Relaxed structures: Zn0.5625Cd0.4375Se/Zn0.625Cd0.3125Mg0.0625Se on Zn0.875Cd0.125Se(001)

Each layer is strained to the substrate's lattice, and an alloy is one quasirandom cell.

Bulk Zn0.5625Cd0.4375Se, strained in its (001) plane (7 Cd, 16 Se and 9 Zn atoms), relaxed in r2SCAN+rVV10:
32
Lattice="8.0695 0 0 0 8.0695 0 0 0 12.0639" pbc="T T T"
Zn 0.037 0.034 0.682
Zn 3.998 0.037 0.674
Zn 0.042 3.994 0.693
Cd 3.99 3.989 0.687
Se 6.047 0.008 1.993
Se 2.022 0.113 2.122
Se 6.158 4.041 2.147
Se 1.911 3.917 2.285
Zn 1.996 1.949 3.733
Cd 6.058 1.964 3.741
Cd 2.008 6.108 3.729
Cd 6.066 6.121 3.735
Se 0.111 1.892 5.274
Se 3.913 1.906 5.254
Se 0.003 6.159 5.412
Se 4.036 6.159 5.394
Cd 0.05 3.983 6.846
Cd 3.987 3.988 6.847
Zn 0.035 0.035 6.858
Zn 3.996 0.041 6.856
Se 6.06 0.126 8.203
Se 2.002 0.012 8.33
Se 6.055 3.923 8.437
Se 2.016 4.045 8.569
Zn 1.992 1.962 9.838
Zn 6.081 1.951 9.838
Zn 1.991 6.129 9.842
Cd 6.089 6.129 9.832
Se 4.036 1.898 11.177
Se 0.004 2.002 11.285
Se 3.926 6.163 11.301
Se 0.119 6.058 11.409

Bulk Zn0.625Cd0.3125Mg0.0625Se, strained in its (001) plane (Zn0.625Cd0.3125Mg0.0625Se), relaxed in r2SCAN+rVV10:
{"group": "Pm", "cell": {"a": 8.069, "b": 8.069, "c": 11.884, "beta": 90.0}, "sites": [["Cd", "1a", 0.2465, 0, 0.8063], ["Cd", "1a", 0.7592, 0, 0.3176], ["Cd", "1b", 0.7521, 0.5, 0.8077], ["Cd", "2c", 0.4963, 0.2556, 0.0661], ["Mg", "1a", 0.753, 0, 0.8076], ["Se", "1a", 0.0162, 0, 0.1816], ["Se", "1a", 0.4873, 0, 0.1994], ["Se", "1a", 0.5059, 0, 0.6726], ["Se", "1a", 0.9928, 0, 0.6697], ["Se", "1b", 0.0003, 0.5, 0.1922], ["Se", "1b", 0.0132, 0.5, 0.6768], ["Se", "1b", 0.4853, 0.5, 0.6801], ["Se", "1b", 0.5007, 0.5, 0.2097], ["Se", "2c", 0.2368, 0.2644, 0.9349], ["Se", "2c", 0.2474, 0.2495, 0.4362], ["Se", "2c", 0.7512, 0.2641, 0.4457], ["Se", "2c", 0.7635, 0.2435, 0.9428], ["Zn", "1a", 0.2448, 0, 0.3179], ["Zn", "1b", 0.2445, 0.5, 0.3184], ["Zn", "1b", 0.2456, 0.5, 0.8067], ["Zn", "1b", 0.7563, 0.5, 0.3182], ["Zn", "2c", 0.0036, 0.2533, 0.558], ["Zn", "2c", 0.004, 0.2545, 0.0674], ["Zn", "2c", 0.4953, 0.2534, 0.5577]]}

A superlattice of the two layers (19 Cd, 1 Mg, 48 Se and 28 Zn atoms), relaxed in r2SCAN:
96
Lattice="8.0695 0 0 0 8.0695 0 0 0 35.9216" pbc="T T T"
Zn 0.035 0.032 0.719
Zn 3.999 0.035 0.712
Zn 0.038 3.992 0.718
Cd 3.986 3.98 0.71
Se 6.046 0.009 2.027
Se 2.021 0.107 2.153
Se 6.152 4.038 2.169
Se 1.908 3.91 2.307
Cd 2.007 6.098 3.75
Zn 1.994 1.944 3.753
Cd 6.053 1.969 3.767
Cd 6.065 6.116 3.758
Se 0.109 1.888 5.291
Se 3.908 1.901 5.273
Se 0.002 6.153 5.43
Se 4.034 6.152 5.412
Zn 0.033 0.031 6.869
Zn 3.994 0.034 6.869
Cd 0.047 3.977 6.86
Cd 3.984 3.982 6.862
Se 6.058 0.116 8.213
Se 2 0.013 8.34
Se 6.052 3.916 8.447
Se 2.013 4.046 8.578
Zn 6.078 1.944 9.841
Zn 1.992 1.965 9.844
Zn 1.991 6.131 9.844
Cd 6.086 6.12 9.839
Se 4.035 1.894 11.184
Se 0.001 1.999 11.287
Se 3.923 6.16 11.308
Se 0.118 6.057 11.412
Zn 0.032 0.032 12.746
Zn 3.999 0.034 12.744
Zn 0.036 3.994 12.753
Cd 3.987 3.986 12.757
Se 6.048 0.01 14.059
Se 2.017 0.108 14.182
Se 6.158 4.042 14.214
Se 1.902 3.911 14.348
Zn 1.99 1.941 15.788
Cd 6.063 1.965 15.805
Cd 2 6.104 15.783
Cd 6.074 6.124 15.797
Se 0.114 1.88 17.338
Se 3.911 1.897 17.297
Se 4.033 6.163 17.436
Se 0.005 6.172 17.479
Zn 0.04 0.038 18.942
Zn 3.996 0.038 18.902
Cd 0.051 3.983 18.885
Cd 3.985 3.985 18.869
Se 6.043 0.138 20.267
Se 2.029 0.015 20.405
Se 6.047 3.934 20.455
Se 2.024 4.038 20.593
Zn 2.024 1.984 21.896
Zn 6.05 1.988 21.876
Zn 2.024 6.104 21.878
Cd 6.052 6.125 21.867
Se 4.044 2.004 23.288
Se 8.064 2.003 23.282
Se 0.115 6.065 23.388
Se 3.925 6.065 23.393
Zn 0.027 0.032 24.725
Zn 4.011 0.032 24.726
Zn 0.028 4.003 24.721
Zn 4.01 4.004 24.722
Se 2.02 0.111 26.134
Se 6.053 4.091 26.085
Se 6.053 8.018 26.055
Se 2.021 3.92 26.171
Zn 2.03 1.989 27.675
Cd 6.051 2.001 27.672
Cd 2.024 6.071 27.683
Mg 6.049 6.079 27.676
Se 0.121 1.928 29.183
Se 3.924 1.922 29.205
Se 4.093 6.16 29.288
Se 8.014 6.152 29.267
Zn 0.033 0.032 30.723
Zn 4.002 0.032 30.762
Cd 0.043 4.011 30.756
Cd 3.994 4.013 30.771
Se 6.072 0.128 32.095
Se 1.993 0.002 32.209
Se 6.06 3.937 32.356
Se 2.012 4.052 32.469
Zn 1.989 1.957 33.717
Zn 6.084 1.955 33.727
Zn 1.988 6.134 33.733
Cd 6.088 6.146 33.738
Se 4.033 1.886 35.058
Se 0.007 1.997 35.174
Se 3.921 6.164 35.194
Se 0.121 6.06 35.306
